Relaxed crystal structures

NdS (Fm-3m), relaxed in r2SCAN:
{"group": "Fm-3m", "cell": {"a": 5.754}, "sites": [["Nd", "4a", 0, 0, 0], ["S", "4b", 0.5, 0.5, 0.5]]}
